Relaxed surfaces of ZnHf2Pt3 (P-3m1)

Miller indices refer to the conventional cell with roughly a = 4.6 Å, c = 5.6 Å. A slab's termination, or an adsorbate's site, needn't be the most stable one. Unless it was free, the lattice is the bulk crystal's, which may come from another functional.

A (0001) slab (12 Hf, 18 Pt and 6 Zn atoms), relaxed in r2SCAN with the first 18 atoms held:
36
Lattice="4.6347 0 0 0 8.0275 0 0 0 31.5635" pbc="T T F"
Pt 2.317 1.338 11.785
Pt 0 5.352 11.785
Zn 0 0 13.021
Zn 2.317 4.014 13.021
Pt 0 2.676 14.257
Pt 2.317 6.69 14.257
Hf 2.317 1.338 14.594
Hf 0 5.352 14.594
Pt 0 0 15.782
Pt 2.317 4.014 15.782
Hf 0 2.676 16.969
Hf 2.317 6.69 16.969
Pt 2.317 1.338 17.306
Pt 0 5.352 17.306
Zn 0 0 18.542
Zn 2.317 4.014 18.542
Pt 0 2.676 19.778
Pt 2.317 6.69 19.778
Zn 0 0.034 7.819
Pt 0 2.649 8.694
Pt 2.317 6.803 8.678
Hf 2.317 1.405 9.112
Hf 0 5.359 9.081
Pt 2.317 4.082 10.202
Pt 0 7.986 10.451
Hf 0 2.692 11.332
Hf 2.317 6.682 11.35
Hf 2.317 1.322 20.231
Hf 0 5.359 20.213
Pt 2.317 4.056 21.112
Pt 0 7.96 21.361
Hf 0 2.608 22.451
Hf 2.317 6.682 22.483
Pt 2.317 1.365 22.869
Pt 0 5.238 22.886
Zn 2.317 3.98 23.745

A (0001) slab (6 Hf, 9 Pt and 3 Zn atoms), relaxed in r2SCAN with the first 8 atoms held:
18
Lattice="4.6347 0 0 -2.3173 4.0138 0 0 0 30.3276" pbc="T T F"
Pt 2.317 1.338 11.785
Zn 0 0 13.021
Pt 0 2.676 14.257
Hf 2.317 1.338 14.594
Pt 0 0 15.782
Hf 0 2.676 16.969
Pt 2.317 1.338 17.306
Zn 0 0 18.542
Zn 0 0 7.764
Pt 0 2.676 8.64
Hf 2.317 1.338 9.085
Pt 0 0 10.365
Hf 0 2.676 11.371
Pt 0 2.676 19.779
Hf 2.317 1.338 20.203
Pt 0 0 21.267
Hf 0 2.676 22.426
Pt 2.317 1.338 22.788

A (10-10) slab (8 Hf, 12 Pt and 4 Zn atoms), relaxed in r2SCAN with the first 8 atoms held:
24
Lattice="4.6347 0 0 0 5.5212 0 0 0 29.7171" pbc="T T F"
Pt 0 1.236 12.852
Hf 0 3.948 12.852
Hf 2.317 1.573 14.19
Pt 2.317 4.285 14.19
Zn 0 0 15.528
Pt 0 2.761 15.528
Pt 2.317 1.236 16.865
Hf 2.317 3.948 16.865
Pt 0 2.586 7.721
Zn 0 5.442 7.748
Hf 2.317 3.603 8.646
Pt 2.317 0.778 9.022
Hf 0 1.676 10.196
Pt 0 4.414 10.199
Pt 2.317 2.851 11.334
Zn 2.317 0.02 11.55
Pt 0 4.264 18.228
Hf 0 1.524 18.271
Zn 2.317 5.463 19.397
Pt 2.317 2.613 19.501
Hf 0 4.081 20.872
Pt 0 1.368 21.1
Pt 2.317 4.837 21.929
Hf 2.317 2.12 22.159

A (11-20) slab (10 Hf, 15 Pt and 5 Zn atoms), relaxed in r2SCAN:
30
Lattice="5.5212 0 0 0 8.0275 0 0 0 24.2694" pbc="T T F"
Hf 1.799 2.621 7.453
Hf 3.722 5.407 7.453
Zn 0 0 7.581
Pt 2.761 0 7.706
Pt 4.532 2.79 7.653
Pt 0.989 5.238 7.653
Pt 2.761 4.014 9.721
Hf 3.931 1.269 9.801
Pt 1.177 1.518 9.775
Pt 4.345 6.509 9.775
Hf 1.59 6.758 9.801
Zn 0 4.014 9.865
Zn 0 0 12.135
Pt 2.761 0 12.135
Pt 4.337 2.589 12.135
Hf 1.639 2.741 12.135
Hf 3.882 5.286 12.135
Pt 1.184 5.439 12.135
Zn 0 4.014 14.404
Hf 3.931 1.269 14.468
Pt 1.177 1.518 14.494
Pt 2.761 4.014 14.548
Pt 4.345 6.509 14.494
Hf 1.59 6.758 14.468
Pt 2.761 0 16.563
Pt 4.532 2.79 16.616
Pt 0.989 5.238 16.616
Zn 0 0 16.689
Hf 1.799 2.621 16.817
Hf 3.722 5.407 16.817

A (01-12) slab (10 Hf, 15 Pt and 5 Zn atoms), relaxed in r2SCAN with the first 6 atoms held:
30
Lattice="4.6347 0 0 0 9.7429 0 0 0 24.6184" pbc="T T F"
Pt 2.317 8.417 12.049
Hf 0 3.518 12.089
Pt 2.317 1.743 12.309
Zn 0 6.614 12.309
Hf 0 9.71 12.529
Pt 2.317 4.811 12.569
Hf 0 6.588 7.644
Pt 2.317 1.824 7.722
Zn 0 0.031 7.865
Pt 2.317 4.883 7.919
Hf 0 3.177 7.976
Pt 2.317 8.021 7.965
Hf 2.317 0.213 9.822
Pt 0 5.095 9.827
Pt 0 8.129 10.015
Zn 2.317 3.318 10.087
Pt 0 1.548 10.247
Hf 2.317 6.476 10.168
Pt 0 1.937 14.371
Zn 2.317 0.168 14.532
Hf 2.317 6.752 14.451
Pt 0 5.099 14.603
Hf 2.317 3.272 14.797
Pt 0 8.133 14.791
Hf 0 0.308 16.642
Pt 2.317 5.207 16.653
Pt 2.317 8.345 16.699
Zn 0 3.454 16.753
Pt 2.317 1.661 16.897
Hf 0 6.64 16.974
